Relaxed surfaces of ScSbCu (F-43m)

Miller indices refer to the conventional cell with roughly a = 6.2 Å. A slab's termination, or an adsorbate's site, needn't be the most stable one. Unless it was free, the lattice is the bulk crystal's, which may come from another functional.

A (111) slab (4 Cu, 4 Sb and 4 Sc atoms), relaxed in r2SCAN with the first 6 atoms held:
12
Lattice="4.3802 0 0 -2.1901 3.7934 0 0 0 27.4175" pbc="T T F"
Sb 2.19 1.264 11.026
Cu 0 0 11.921
Sc 0 2.529 12.815
Sb 0 0 14.603
Cu 0 2.529 15.497
Sc 2.19 1.264 16.391
Sb 0 2.529 7.434
Cu 2.19 1.264 8.143
Sc 0 0 9.147
Sb 0 2.529 18.165
Cu 2.19 1.264 19.187
Sc 0 0 19.795

A (331) slab (10 Cu, 10 Sb and 10 Sc atoms), relaxed in r2SCAN with the first 12 atoms held:
30
Lattice="4.3802 0 0 2.1901 9.5464 0 0 0 28.4007" pbc="T T F"
Sb 4.38 4.02 11.713
Cu 2.19 2.512 12.069
Sc 4.38 1.005 12.424
Sb 2.19 7.537 13.135
Cu 4.38 6.029 13.49
Sc 2.19 4.522 13.845
Sb 2.19 1.507 14.556
Cu 0 0 14.911
Sc 4.38 8.039 15.266
Sb 4.38 5.024 15.977
Cu 2.19 3.517 16.332
Sc 4.38 2.01 16.687
Sb 4.38 3.054 7.454
Cu 2.19 1.739 7.979
Sc 4.38 0.204 8.267
Cu 4.38 5.353 8.613
Sb 2.19 6.782 8.674
Sc 2.19 3.885 9.58
Sb 2.19 0.515 10.315
Cu 2.19 8.519 10.679
Sc 4.38 6.887 10.886
Sb 2.19 8.543 17.42
Cu 4.38 7.028 17.758
Sc 2.19 5.496 18.163
Sb 2.19 2.495 18.813
Cu 4.38 0.946 19.274
Sc 4.38 9.029 19.569
Sb 4.38 6.163 20.313
Sc 4.38 3.202 20.694
Cu 2.19 4.7 20.731

A (110) slab (7 Cu, 7 Sb and 7 Sc atoms), relaxed in r2SCAN:
21
Lattice="4.3802 0 0 0 6.1945 0 0 0 28.0406" pbc="T T F"
Cu 2.19 1.636 7.344
Sb 0 3.167 7.332
Sc 0 0.057 7.474
Sc 2.19 3.064 9.594
Cu 0 4.61 9.622
Sb 2.19 6.189 9.595
Cu 2.19 1.521 11.816
Sb 0 3.066 11.812
Sc 0 6.168 11.812
Sc 2.19 3.055 14.02
Cu 0 4.61 14.02
Sb 2.19 6.164 14.02
Cu 2.19 1.521 16.225
Sb 0 3.066 16.228
Sc 0 6.168 16.229
Sc 2.19 3.064 18.446
Cu 0 4.61 18.419
Sb 2.19 6.189 18.446
Sc 0 0.057 20.567
Cu 2.19 1.636 20.697
Sb 0 3.167 20.708

A (311) slab (8 Cu, 8 Sb and 8 Sc atoms), relaxed in r2SCAN with the first 9 atoms held:
24
Lattice="4.3802 0 0 -2.1901 7.2638 0 0 0 29.3749" pbc="T T F"
Sc 2.19 0.66 12.586
Cu 0 5.283 13.053
Sb 0 2.641 13.52
Sc 2.19 4.622 14.454
Cu 2.19 1.981 14.921
Sb 0 6.603 15.388
Sc 0 1.321 16.322
Cu 2.19 5.943 16.789
Sb 2.19 3.302 17.256
Sb 0 5.16 7.626
Cu 2.19 0.391 7.76
Cu 2.19 4.232 8.654
Sc 2.19 6.88 9.084
Sb 2.19 1.922 9.743
Sc 0 4.102 10.488
Cu 0 1.403 11.182
Sb 2.19 5.908 11.73
Sc 0 5.288 18.23
Cu 0 2.633 18.652
Sb 0 0.032 19.093
Sc 2.19 2.082 20.162
Cu 0 6.734 20.574
Sb 0 3.869 21.055
Sc 2.19 5.699 21.5
